Relaxed crystal structures

ScInCl6 (R3), relaxed in r2SCAN+rVV10:
{"group": "R3", "cell": {"a": 6.379, "c": 17.697}, "sites": [["Sc", "3a", 0, 0, 0.1665], ["In", "3a", 0, 0, 0.8336], ["Cl", "9b", -0.0034, 0.3518, 0.4193], ["Cl", "9b", 0.9953, 0.644, 0.5809]]}

NaScI2Cl6 (C2/m), relaxed in r2SCAN+rVV10:
{"group": "C2/m", "cell": {"a": 10.366, "b": 8.195, "c": 7.198, "beta": 104.57}, "sites": [["Sc", "2a", 0, 0, 0], ["Na", "2b", 0, 0.5, 0], ["I", "4f", 0.25, 0.25, 0.5], ["Cl", "8j", 0.0248, 0.2271, 0.2509], ["Cl", "4i", 0.2332, 0, 0.0169]]}

ScTaO2F4 (Amm2), relaxed in r2SCAN+rVV10:
{"group": "Amm2", "cell": {"a": 8.067, "b": 5.544, "c": 5.559}, "sites": [["Ta", "2a", 0, 0, 0.02], ["Sc", "2b", 0.5, 0, -0.0104], ["O", "4d", 0, 0.2511, 0.2425], ["F", "4e", 0.5, 0.25, 0.2396], ["F", "4c", 0.2491, 0, 0.9915]]}

PbScBr4F (C2/m), relaxed in r2SCAN+rVV10:
{"group": "C2/m", "cell": {"a": 13.213, "b": 3.994, "c": 7.45, "beta": 106.3}, "sites": [["Pb", "2a", 0, 0, 0], ["Sc", "2d", 0, 0.5, 0.5], ["Br", "4i", 0.3589, 0, 0.6903], ["Br", "4i", 0.3597, 0, 0.1684], ["F", "2c", 0, 0, 0.5]]}

ScSnCl4F (C2), relaxed in r2SCAN+rVV10:
{"group": "C2", "cell": {"a": 12.124, "b": 4.029, "c": 7.114, "beta": 106.85}, "sites": [["Sc", "2a", 0, 0, 0], ["F", "2a", 0, 0.5033, 0], ["Sn", "2b", 0, 0.3326, 0.5], ["Cl", "4c", 0.1428, 0.0098, 0.331], ["Cl", "4c", 0.1442, 0.0171, 0.8132]]}

ScInBr6 (R3), relaxed in r2SCAN+rVV10:
{"group": "R3", "cell": {"a": 6.693, "c": 18.856}, "sites": [["Sc", "3a", 0, 0, 0.1665], ["In", "3a", 0, 0, 0.8339], ["Br", "9b", -0.0031, 0.3469, 0.4185], ["Br", "9b", 0.995, 0.6487, 0.5819]]}
